Relaxed structures: amorphous SiO2/HfO2 with an oxide layer of 75% Ge and 25% Hg

Each slab has the added oxide between SiO2 below and HfO2 above. Learned potentials melted, quenched and relaxed it. DFT then relaxed only its middle, for up to 12 steps.

A slab (Ge6Hf24Hg2O110Si24), relaxed in r2SCAN:
166
Lattice="10.5 0 0 0 10.5 0 0 0 29" pbc="T T F"
O 8.393 4.509 5.071
O 8.244 7.063 5.061
O 7.973 9.884 5.146
O 0.347 5.81 5.282
O 7.394 2.097 5.413
O 5.726 4.216 5.546
O 3.001 4.612 5.575
Si 9.213 5.822 5.597
O 9.852 1.128 5.749
Si 7.237 3.66 5.85
Si 8.248 0.815 5.922
Si 8.273 8.459 5.902
O 0.649 3.451 5.993
Si 1.443 4.853 6.085
O 4.195 2.248 6.182
Si 4.308 3.884 6.269
O 9.821 8.393 6.339
Si 0.405 1.994 6.629
O 1.873 1.411 6.88
O 1.326 9.439 7.149
O 9.158 5.789 7.224
Si 3.43 1.327 7.27
O 7.431 8.527 7.318
O 3.8 10.243 7.374
O 7.784 0.582 7.475
O 7.485 3.846 7.462
O 1.698 5.361 7.616
Si 0.031 8.687 7.742
O 4.382 4.26 7.873
O 3.086 7.684 7.936
O 10.147 2.132 8.025
Si 2.68 9.255 7.997
Si 8.338 4.94 8.32
Si 7.905 9.722 8.356
Si 1.965 6.646 8.555
O 0.535 7.417 8.612
O 3.798 1.893 8.742
O 9.495 9.501 8.686
Si 4.672 3.216 9.128
O 9.433 4.183 9.273
O 2.231 9.792 9.44
O 6.098 2.494 9.471
Si 9.787 2.632 9.5
O 7.569 5.678 9.57
O 7 10.22 9.605
O 2.353 6.065 10.014
Si 7.012 1.301 10.148
O 8.552 1.783 10.07
O 4.236 4.202 10.338
O 0.519 2.547 10.538
Si 3.59 5.559 10.928
Si 1.976 9.534 11.003
Si 8.134 5.666 11.139
O 4.575 6.816 11.08
O 9.626 6.33 11.219
O 0.794 8.446 11.158
O 3.458 9.205 11.523
O 1.401 0.344 11.716
O 6.56 1.119 11.666
Si 1.202 1.919 11.846
O 7.999 4.29 12.044
O 7.158 6.605 12.004
Si 10.21 7.624 12.037
O 2.653 2.56 12.1
Si 4.483 8.106 12.114
O 5.964 8.778 12.286
O 8.861 8.509 12.411
O 3.062 5.093 12.475
O 5.041 3.311 12.716
Si 7.327 8.008 12.771
Ge 5.931 1.853 13.088
Si 3.484 3.556 13.053
O 0.334 2.211 13.19
O 0.59 7.136 13.309
O 3.772 7.555 13.423
Ge 7.645 4.179 13.794
O 4.938 0.717 13.924
O 7.303 2.474 14.037
Hf 2.24 6.532 14.204
O 7.154 7.905 14.37
O 3.164 3.508 14.618
O 6.278 5.027 14.551
Ge 0.649 1.413 14.708
O 9.072 4.688 14.651
O 10.39 10.348 14.724
Hg 6.26 10.352 15.173
O 1.175 5.353 15.396
O 2.128 0.873 15.557
O 2.122 8.05 15.585
O 3.99 6.35 15.745
Ge 10.331 4.395 15.847
Hg 8.596 7.793 15.763
O 0.521 2.752 15.876
Ge 5.531 5.524 16.055
Hf 0.868 9.574 16.295
O 7.844 10.062 16.361
Hf 2.924 2.714 16.515
Ge 3.429 7.745 16.798
O 4.666 8.996 16.824
O 4.662 1.743 16.881
O 6.511 6.556 17.028
O 4.942 4.212 17.112
O 10.161 8.096 17.105
O 9.713 4.554 17.433
O 10.38 0.406 17.463
O 2.341 9.287 17.8
O 2.414 4.002 17.93
Hf 4.157 0.031 18.058
Hf 7.955 0.094 18.198
O 2.534 1.37 18.23
Hf 6.013 2.722 18.196
O 8.047 2.197 18.293
O 3.035 6.891 18.297
O 6.078 0.613 18.597
O 7.713 8.384 18.637
O 6.992 4.443 18.829
Hf 0.807 0.971 19.075
Hf 8.938 3.921 19.15
Hf 6.814 6.508 19.068
Hf 9.622 7.912 19.093
Hf 3.602 4.704 19.321
O 8.874 6.091 19.397
O 9.353 10.113 19.6
O 4.721 3.051 19.669
Hf 2.553 8.366 19.738
O 4.893 6.16 19.775
O 4.156 9.618 19.818
O 10.449 2.604 19.877
O 0.881 7.075 19.997
O 1.193 9.801 20.111
O 6.79 7.13 21.011
O 9.137 8.082 21.166
O 8.606 4.031 21.265
O 3.417 4.497 21.481
O 3.434 1.117 21.64
O 6.048 1.115 21.59
O 8.755 1.219 21.618
O 5.945 4.562 21.599
O 3.484 7.966 21.605
Hf 9.842 10.027 21.555
O 0.663 4.589 21.823
Hf 10.493 6.586 21.806
Hf 4.924 2.843 21.976
Hf 5.03 6.377 22.006
O 0.735 0.93 22.148
Hf 10.092 2.788 22.083
Hf 4.831 10.056 22.319
O 0.756 8.534 22.353
Hf 7.606 7.798 22.678
O 5.63 8.325 22.808
Hf 7.517 4.49 23.002
O 8.909 6.223 23.014
Hf 2.211 4.592 23.126
O 8.345 9.698 23.117
Hf 7.385 1.177 23.154
Hf 2.31 1.313 23.287
Hf 2.451 7.939 23.263
O 3.557 2.913 23.517
O 6.278 2.929 23.484
O 3.636 6.205 23.525
O 6.479 6.164 23.504
O 8.753 2.846 23.636
O 1.181 6.348 23.567
O 1.08 2.922 23.688
O 3.012 9.894 23.711
O 5.768 0.233 23.894

A slab (Ge6Hf24Hg2O110Si24), relaxed in r2SCAN:
166
Lattice="10.5 0 0 0 10.5 0 0 0 29" pbc="T T F"
O 4.413 2.258 5.202
O 3.94 5.146 5.252
O 2.058 3.404 5.391
O 4.41 7.723 5.506
O 5.436 10.142 5.594
O 2.868 0.084 5.663
Si 3.628 3.621 5.736
O 1.858 6.798 5.662
O 9.622 7.086 5.71
O 0.536 1.276 5.9
O 7.02 7.79 5.868
Si 4.308 0.776 5.951
Si 3.434 6.524 5.988
O 0.703 9.109 6.081
O 10.113 3.799 6.232
Si 5.616 8.594 6.157
Si 0.883 2.815 6.32
O 7.891 5.193 6.341
Si 0.564 7.515 6.338
Si 1.424 10.497 6.399
Si 8.194 6.815 6.462
Si 8.693 3.921 7.005
O 8.135 2.381 7.053
O 3.928 3.719 7.325
O 4.317 1.161 7.543
O 3.536 6.479 7.598
O 1.507 2.741 7.837
O 5.439 8.671 7.774
O 0.491 7.145 7.935
O 1.609 0.13 8.021
O 8.406 7.182 8.042
O 6.822 0.281 8.071
Si 7.302 1.797 8.337
Si 4.563 2.6 8.28
O 6.127 2.892 8.377
O 8.848 4.271 8.566
Si 1.221 1.483 8.824
Si 6.03 9.64 8.925
Si 9.74 7.282 8.981
O 10.114 1.503 9.062
Si 3.946 6.372 9.15
O 4.505 4.851 9.519
O 9.777 8.738 9.685
O 4.109 2.304 9.771
O 7.722 1.86 9.872
O 2.658 6.934 9.948
O 5.321 6.957 9.954
O 7.279 9.279 10.024
O 4.842 9.949 10
Si 8.816 4.698 10.105
O 9.685 6.08 10.097
O 1.725 1.675 10.347
Si 9.229 1.812 10.379
O 7.265 5.03 10.458
Si 5.713 5.43 10.522
Si 8.73 9.382 10.774
O 9.446 3.373 10.921
Si 3.157 2.079 11.006
O 9.254 0.42 11.25
Si 2.406 7.363 11.506
Si 4.368 9.892 11.567
O 0.846 7.596 11.809
O 3.298 8.693 11.797
O 3.596 0.806 11.881
O 3.019 3.424 11.866
O 5.217 4.996 11.996
O 8.904 8.502 12.127
O 2.891 6.104 12.382
Si 3.711 4.734 12.566
O 5.589 9.828 12.638
Si 10.033 7.515 12.8
O 9.271 6.052 12.923
Hg 0.692 2.112 13.376
O 0.662 4.171 13.51
O 8.411 3.442 13.982
O 3.763 4.385 14.112
Ge 9.626 4.777 14.087
O 0.059 7.897 14.264
Ge 5.757 10.386 14.31
O 7.278 0.767 14.463
O 4.637 1.179 14.644
O 9.892 1.06 14.965
Ge 8.368 1.99 14.989
O 5.442 9.071 15.394
O 1.631 1.932 15.503
Ge 3.453 5.346 15.532
O 2.442 6.841 15.548
O 9.794 5.411 15.73
O 4.994 6.165 15.87
Hf 3.303 1.108 16.043
Hf 0.231 7.274 16.139
O 2.831 9.714 16.245
Ge 0.164 1.834 16.539
Hf 4.11 7.987 16.481
O 9.077 8.287 16.542
O 8.912 2.643 16.584
O 3.028 4.032 16.579
Hg 5.657 4.642 17.618
O 0.596 3.224 17.676
O 0.571 0.658 17.809
O 0.976 8.313 17.765
O 7.861 0.185 17.907
O 3.449 6.362 17.924
Ge 8.254 9.007 17.889
O 3.552 1.131 17.984
Hf 9.375 4.481 18.046
O 7.669 5.446 17.961
O 0.466 5.835 17.98
O 6.781 8.1 18.268
O 4.068 8.797 18.348
Hf 2.283 4.512 18.439
Hf 2.229 9.794 18.446
O 6.132 2.62 18.663
O 4.139 4.013 19.043
O 9.081 2.968 19.32
O 9.124 8.224 19.312
Hf 7.502 1.423 19.483
Hf 7.497 6.754 19.544
Hf 0.391 1.837 19.623
Hf 4.235 2.099 19.603
Hf 0.457 7.235 19.56
Hf 3.801 7.21 19.653
O 2.051 3.035 19.782
O 9.319 5.728 19.983
O 2.112 8.406 19.969
O 2.04 0.508 20.054
O 5.693 0.649 20.135
O 2.144 5.869 20.07
O 5.631 6.203 20.052
O 9.319 0.572 20.156
O 0.443 1.773 21.722
O 3.944 1.771 21.72
O 7.445 1.771 21.72
O 0.443 7.024 21.73
O 3.943 7.022 21.724
O 7.448 7.02 21.727
O 0.446 4.498 21.922
O 3.944 4.497 21.921
O 7.447 4.496 21.92
O 0.446 9.746 21.919
O 3.946 9.745 21.917
O 7.449 9.744 21.919
Hf 2.196 0.36 22.205
Hf 5.698 0.359 22.204
Hf 9.197 0.36 22.206
Hf 2.195 5.612 22.212
Hf 5.697 5.609 22.211
Hf 9.196 5.612 22.214
Hf 0.445 3.024 23.308
Hf 3.945 3.022 23.306
Hf 7.446 3.022 23.306
Hf 0.446 8.276 23.312
Hf 3.946 8.275 23.308
Hf 7.448 8.274 23.31
O 2.198 1.729 23.675
O 5.695 1.73 23.674
O 9.193 1.728 23.679
O 2.194 4.17 23.735
O 5.695 4.17 23.733
O 9.196 4.169 23.736
O 2.201 6.981 23.684
O 5.693 6.981 23.679
O 9.194 6.979 23.688
O 2.195 9.422 23.732
O 5.697 9.422 23.731
O 9.198 9.421 23.735

A slab (Ge6Hf24Hg2O110Si24), relaxed in r2SCAN:
166
Lattice="10.5 0 0 0 10.5 0 0 0 29" pbc="T T F"
O 0.461 9.756 5.097
O 0.655 1.933 5.202
O 9.621 7.134 5.292
O 3.019 0.403 5.529
O 9.746 4.379 5.596
Si 1.363 0.512 5.706
Si 9.87 8.713 5.79
O 8.379 9.39 5.78
Si 10.28 2.947 6.187
Si 9.252 5.818 6.239
O 5.738 10.232 6.209
O 7.651 5.815 6.645
O 3.642 8.702 6.647
Si 4.124 10.233 6.587
O 8.962 2.128 6.725
O 4.944 6.432 6.723
Si 7.14 9.61 6.837
O 2.16 6.698 7.186
O 0.056 8.493 7.243
O 1.25 0.537 7.322
Si 6.43 6.566 7.437
Si 3.674 7.267 7.358
O 0.745 3.134 7.502
O 6.796 8.162 7.501
O 10.139 5.967 7.596
Si 0.728 7.141 7.838
O 7.773 0.113 7.95
O 4.055 0.388 8.08
Si 8.644 1.46 8.177
Si 0.999 1.764 8.359
O 10.058 1.293 8.968
O 6.143 5.999 8.959
O 3.961 7.389 8.953
O 7.745 2.53 9.063
O 0.888 7.215 9.431
O 2.002 2.466 9.512
O 3.837 4.689 9.486
Si 4.385 0.128 9.628
Si 4.689 6.076 9.682
O 4.574 1.688 9.96
O 5.747 9.903 10.189
Si 2.704 3.773 10.293
O 3.215 9.769 10.351
Si 7.831 3.146 10.565
O 1.623 4.931 10.72
O 8.399 4.628 10.792
Si 1.061 6.466 10.855
O 0.683 9.879 10.986
O 4.965 6.384 11.241
O 8.877 2.155 11.321
O 6.393 3.19 11.401
Si 2.122 9.158 11.356
Ge 4.919 2.28 11.538
O 2.103 7.538 11.562
O 3.461 3.26 11.688
O 10.199 6.398 11.679
O 7.59 6.672 11.802
Si 6.055 10.007 11.79
O 7.616 10.316 12.027
Si 8.899 5.527 12.133
Si 6.107 6.981 12.211
O 5.184 0.759 12.442
Si 0.652 0.058 12.494
O 5.716 8.558 12.49
O 0.563 1.678 12.639
Si 9.67 2.551 12.666
O 9.738 4.117 12.861
O 2.133 9.909 12.853
O 9.892 9.919 13.282
Si 8.424 0.065 13.394
O 5.798 6.272 13.716
O 8.697 1.673 13.758
O 8.536 5.94 13.824
O 0.538 7.574 14.229
O 7.532 10.059 14.611
O 5.003 3.917 14.669
Ge 6.48 4.956 14.811
Ge 9.607 6.805 14.901
O 7.568 3.684 15.061
Hg 2.108 6.803 15.083
Hg 5.322 7.855 15.383
O 8.61 8.029 15.611
O 10.251 2.815 15.683
O 2.677 2.87 15.734
Hf 8.324 2.082 15.97
Ge 3.976 3.996 16.034
Si 8.148 9.482 16.113
O 9.342 0.227 16.159
O 3.286 5.668 16.183
O 10.062 5.794 16.229
O 6.28 5.861 16.274
Ge 1.15 2.989 16.575
O 6.474 9.126 16.618
O 6.7 1.15 16.738
O 4.45 4.012 17.716
Ge 5.809 10.486 17.726
O 1.264 4.284 17.784
O 4.214 9.463 17.751
O 1.25 1.744 17.904
O 8.448 9.498 17.865
O 8.827 2.043 17.966
O 8.147 4.485 18.027
O 1.157 9.699 18.069
O 4.615 1.329 18.24
Hf 9.857 5.726 18.209
O 1.235 6.836 18.2
O 4.664 6.76 18.238
O 8.199 6.965 18.204
Hf 9.944 0.338 18.299
Hf 6.548 5.776 18.303
Hf 2.918 5.691 18.434
Hf 2.831 0.288 18.527
O 6.276 9.589 19.276
Hf 4.782 2.89 19.593
Hf 8.173 3.101 19.569
O 6.259 4.299 19.646
Hf 1.101 8.295 19.637
Hf 4.633 8.27 19.589
Hf 8.143 8.404 19.596
Hf 1.153 3.093 19.681
O 10.013 4.265 19.723
O 2.94 4.208 19.793
O 9.876 9.521 19.876
O 2.847 1.684 20.045
O 9.928 6.998 20.021
O 2.913 9.453 19.969
O 10.063 1.68 20.057
O 6.526 1.849 20.068
O 2.93 6.958 20.079
O 6.437 7.104 20.052
O 1.196 2.889 21.727
O 4.693 2.89 21.724
O 8.194 2.892 21.724
O 1.198 8.142 21.72
O 4.696 8.141 21.722
O 8.198 8.142 21.721
O 1.195 0.362 21.92
O 4.695 0.363 21.917
O 8.197 0.366 21.918
O 1.192 5.614 21.921
O 4.696 5.614 21.919
O 8.193 5.614 21.919
Hf 2.944 1.478 22.208
Hf 6.446 1.478 22.206
Hf 9.947 1.479 22.209
Hf 2.944 6.728 22.204
Hf 6.445 6.729 22.205
Hf 9.943 6.728 22.207
Hf 1.194 4.141 23.31
Hf 4.694 4.141 23.309
Hf 8.192 4.141 23.309
Hf 1.195 9.389 23.308
Hf 4.695 9.392 23.306
Hf 8.196 9.392 23.306
O 2.946 0.037 23.734
O 6.444 0.038 23.731
O 9.944 0.038 23.736
O 2.945 2.846 23.681
O 6.444 2.845 23.679
O 9.946 2.847 23.681
O 2.944 5.287 23.732
O 6.444 5.287 23.733
O 9.941 5.287 23.735
O 2.944 8.096 23.675
O 6.447 8.097 23.677
O 9.945 8.097 23.677

A slab (Ge6Hf24Hg2O110Si24), relaxed in r2SCAN:
166
Lattice="10.5 0 0 0 10.5 0 0 0 29" pbc="T T F"
O 3.448 8.718 5.152
O 0.634 7.739 5.307
O 6.03 9.548 5.282
O 8.596 8.468 5.64
O 4.009 0.845 5.748
O 7.993 0.663 5.913
Si 2.166 7.961 5.878
Si 4.506 9.771 5.863
O 9.42 3.087 6.032
O 9.349 5.873 6.123
O 2.666 6.396 6.104
Si 7.485 9.611 6.055
O 3.148 3.468 6.216
Si 9.773 7.464 6.196
O 10.472 0.589 6.298
Si 9.185 1.55 6.591
Si 3.411 1.947 6.811
Si 9.834 4.478 6.837
Si 2.521 4.906 6.812
O 0.948 4.583 6.986
O 1.863 9.152 6.992
Si 1.078 0.036 7.354
O 2.069 1.305 7.469
O 4.611 9.432 7.461
O 7.209 9.273 7.617
O 10.144 7.732 7.773
O 4.399 2.02 8.108
O 8.902 1.745 8.192
O 3.348 5.159 8.169
O 9.188 4.302 8.326
Si 5.838 8.989 8.415
O 0.243 10.16 8.693
O 5.655 7.423 8.804
Si 0.228 8.555 9.123
Si 9.05 2.96 9.217
Si 4.141 2.139 9.703
Si 3.314 4.947 9.741
O 1.612 7.862 9.706
O 5.605 9.869 9.729
O 10.415 2.655 10.044
O 7.628 3.081 9.979
O 4.527 3.783 10.084
O 6.419 5.339 10.055
O 1.937 4.269 10.189
Si 6.296 6.927 10.218
O 7.765 7.558 10.207
O 2.653 1.879 10.314
O 5.482 1.696 10.454
O 3.547 6.317 10.481
O 9.931 8.641 10.517
Si 6.335 3.846 10.587
O 7.801 10.218 10.629
Si 1.353 2.864 10.756
Si 6.279 0.284 10.991
Si 8.42 8.787 11.026
Si 2.362 7.309 11.068
O 5.649 7.319 11.645
O 1.548 6.318 12.035
O 3.102 8.425 11.965
O 5.131 10.145 12.078
O 6.431 3.737 12.171
O 6.934 1.186 12.312
O 1.079 2.849 12.348
O 8.948 2.736 12.623
Ge 4.747 8.462 12.597
O 8.14 8.583 12.593
Si 7.374 2.603 12.932
O 10.072 4.919 13.156
Si 10.293 3.318 13.3
Ge 0.649 6.236 13.538
O 0.097 7.884 13.576
Hg 5.395 0.546 14.01
Ge 8.964 8.236 14.081
O 5.14 8.582 14.25
O 7.001 2.7 14.466
O 10.479 2.789 14.804
O 8.442 6.815 14.878
O 1.329 5.603 15.011
O 8.73 9.711 14.966
O 3.627 6.158 15.839
O 1.414 0.401 15.947
O 5.931 0.67 15.97
O 1.413 7.882 16.088
Si 2.049 6.402 16.26
Hg 2.967 1.655 16.414
Si 9.969 2.717 16.376
O 6.234 4.661 16.373
O 3.543 9.398 16.409
O 8.848 1.445 16.53
Hf 6.649 2.618 16.468
O 8.707 3.804 16.482
Hf 8.159 5.785 16.527
O 6.1 7.246 16.459
Hf 5.441 9.161 16.48
Ge 8.81 10.185 16.645
Ge 5.03 5.902 16.823
Ge 1.812 9.423 16.805
O 4.595 2.665 17.178
O 0.824 2.771 17.276
O 9.844 6.071 17.507
O 7.379 9.592 17.458
O 10.164 9.57 17.518
O 1.952 5.922 17.785
O 7.542 6.295 18.338
O 6.772 2.373 18.445
O 4.692 5.748 18.528
O 5.069 9.301 18.487
O 1.85 9.349 18.594
O 9.783 2.569 19.108
O 3.048 1.166 19.246
Hf 4.637 2.422 19.26
Hf 1.248 2.529 19.385
Hf 9.521 6.108 19.419
O 3.035 3.754 19.507
O 8.649 8.164 19.637
Hf 6.984 9.414 19.58
Hf 10.28 9.444 19.552
Hf 2.477 5.772 19.663
O 8.457 0.304 19.793
Hf 6.383 5.777 19.772
Hf 3.519 9.484 19.771
Hf 8.114 2.447 19.917
O 0.639 4.595 20.047
O 8.236 4.57 19.99
O 0.468 7.496 20.149
O 3.279 7.585 20.063
O 5.556 0.633 20.213
O 0.598 0.679 20.238
O 5.626 3.963 20.265
O 6.001 7.697 20.282
O 1.832 2.435 21.824
O 7.081 2.425 21.825
O 1.834 5.924 21.819
O 7.083 5.927 21.822
O 1.834 9.427 21.823
O 7.084 9.421 21.824
O 4.556 2.425 22.017
O 9.804 2.43 22.015
O 4.558 5.925 22.015
O 9.807 5.927 22.012
O 4.558 9.424 22.015
O 9.809 9.43 22.017
Hf 0.422 0.68 22.307
Hf 5.673 0.674 22.308
Hf 0.425 4.179 22.305
Hf 5.673 4.176 22.307
Hf 0.425 7.676 22.302
Hf 5.676 7.674 22.308
Hf 3.088 2.426 23.406
Hf 8.338 2.427 23.408
Hf 3.089 5.924 23.403
Hf 8.341 5.925 23.405
Hf 3.089 9.423 23.405
Hf 8.339 9.425 23.406
O 1.795 0.682 23.777
O 4.235 0.673 23.83
O 7.045 0.675 23.778
O 9.486 0.678 23.833
O 1.796 4.182 23.78
O 4.238 4.175 23.831
O 7.048 4.179 23.778
O 9.489 4.177 23.831
O 1.797 7.676 23.774
O 4.238 7.674 23.831
O 7.048 7.676 23.781
O 9.489 7.675 23.827

A slab (Ge6Hf24Hg2O110Si24), relaxed in r2SCAN:
166
Lattice="10.5 0 0 0 10.5 0 0 0 29" pbc="T T F"
O 0.962 0.732 5.25
O 6.463 9.793 5.196
O 8.982 10.395 5.257
O 8.366 7.775 5.434
O 3.79 0.089 5.478
O 9.45 2.54 5.498
O 7.145 3.904 5.577
O 9.337 5.275 5.807
Si 7.912 9.303 5.775
Si 9.97 1.032 5.858
O 4.889 5.607 5.88
O 4.597 8.189 5.925
Si 5.062 9.721 6.035
Si 2.286 0.317 6.114
O 4.737 3.018 6.12
Si 8.681 3.822 6.145
Si 5.747 4.28 6.312
Si 9.066 6.73 6.489
Si 4.341 6.861 6.785
O 0.046 7.358 6.819
O 1.889 9.407 6.826
O 2.49 1.681 6.988
O 2.732 6.909 7.131
Si 3.699 2.698 7.31
Si 1.471 7.931 7.383
O 7.829 9.237 7.409
O 9.979 0.842 7.473
O 5.452 10.163 7.574
O 8.011 6.479 7.749
O 8.748 3.639 7.765
O 3.157 4.156 7.85
O 6.177 4.528 7.863
O 5.326 6.929 8.095
O 4.516 2.015 8.529
O 0.675 4.201 8.489
Si 6.609 5.971 8.47
Si 6.807 9.943 8.464
O 7.771 0.645 9.031
Si 9.411 0.823 8.977
Si 9.744 3.677 9.014
O 1.192 8.078 8.989
Si 2.14 4.24 9.116
O 9.765 2.22 9.699
O 6.493 8.956 9.688
O 10.335 10.207 9.669
O 2.426 2.855 9.929
Si 3.972 2.34 10.05
O 9.295 4.721 10.111
O 2.317 5.497 10.132
O 6.713 5.833 10.062
Si 1.036 9.222 10.126
O 2.592 9.724 10.282
O 4.791 3.525 10.787
O 9.269 7.19 10.865
O 3.996 1.157 11.124
Si 6.584 8.973 11.298
Si 9.484 5.664 11.379
Si 3.637 10.139 11.466
Si 2.054 5.66 11.739
Si 6.775 5.967 11.673
O 0.521 8.93 11.66
O 5.129 9.526 11.745
O 8.017 9.644 11.737
O 0.465 5.438 12.046
O 6.636 7.536 12.011
Ge 9.349 8.496 12.057
Si 4.538 4.074 12.304
O 8.155 5.34 12.273
O 2.518 7.126 12.266
O 5.525 5.331 12.446
O 2.985 4.559 12.486
O 2.847 9.756 12.828
O 4.878 2.984 13.407
Si 2.496 8.28 13.405
O 9.213 7.787 13.599
O 7.157 1.303 14.315
O 3.743 7.966 14.521
O 1.305 8.271 14.473
Ge 5.62 2.027 14.673
O 4.361 0.787 14.775
Hg 5.502 8.995 14.894
O 9.42 9.815 15.402
Hf 9.963 7.871 15.462
O 9.13 5.878 15.567
Hf 8.36 0.842 15.849
O 9.197 2.771 15.775
Hg 2.907 1.198 16.082
O 5.729 2.967 16.128
O 6.743 9.903 16.207
Ge 9.023 4.378 16.356
O 1.051 6.846 16.405
Hf 2.634 8.088 16.358
O 1.502 9.745 16.73
O 7.723 4.388 17.597
O 9.422 7.966 17.596
O 4.095 8.995 17.632
O 7.426 1.249 17.723
O 1.938 1.763 17.82
O 10.23 4.433 17.839
O 3.203 6.758 17.805
O 9.99 0.695 17.87
O 4.844 1.221 18.01
O 2.132 4.481 18.018
Hf 6.148 2.922 18.083
O 6.657 7.891 18.144
Hf 5.933 9.946 18.091
O 5.27 4.888 18.151
Hf 1.026 6.261 18.331
Ge 0.757 9.959 18.381
Ge 1.137 3.116 18.624
Ge 6.085 6.332 18.698
O 1.335 8.235 18.704
Hf 8.588 8.059 19.311
Hf 8.711 1.029 19.389
Hf 8.789 4.512 19.432
Hf 3.295 8.218 19.428
Hf 3.49 1.289 19.514
Hf 3.544 4.817 19.474
O 7.523 9.866 19.459
O 2.195 10.259 19.487
O 7.639 2.853 19.659
O 7.546 6.138 19.669
O 10.234 2.829 19.765
O 4.881 2.99 19.834
O 10.031 6.306 19.813
O 4.83 6.621 19.921
O 10.047 9.77 19.863
O 4.759 9.883 19.924
O 2.359 2.998 19.967
O 2.282 6.287 20.017
O 8.975 1.149 21.547
O 8.975 4.645 21.547
O 8.977 8.143 21.544
O 3.721 1.143 21.561
O 3.722 4.633 21.568
O 3.724 8.131 21.56
O 6.245 1.145 21.744
O 6.248 8.141 21.741
O 0.999 1.145 21.756
O 1 4.643 21.759
O 6.247 4.643 21.75
O 1.003 8.146 21.751
Hf 5.127 2.893 22.046
Hf 10.384 2.895 22.039
Hf 5.13 6.391 22.046
Hf 10.385 6.395 22.035
Hf 5.132 9.891 22.038
Hf 10.387 9.895 22.036
Hf 2.467 1.141 23.147
Hf 7.715 1.146 23.129
Hf 7.719 4.646 23.132
Hf 2.467 8.14 23.145
Hf 7.718 8.145 23.127
Hf 2.465 4.64 23.152
O 3.758 2.885 23.525
O 9.006 2.899 23.504
O 3.757 6.39 23.52
O 9.007 6.399 23.499
O 3.759 9.886 23.509
O 9.006 9.896 23.497
O 1.315 2.892 23.576
O 6.567 2.895 23.566
O 1.315 6.395 23.572
O 6.567 6.398 23.566
O 1.316 9.893 23.573
O 6.567 9.895 23.559
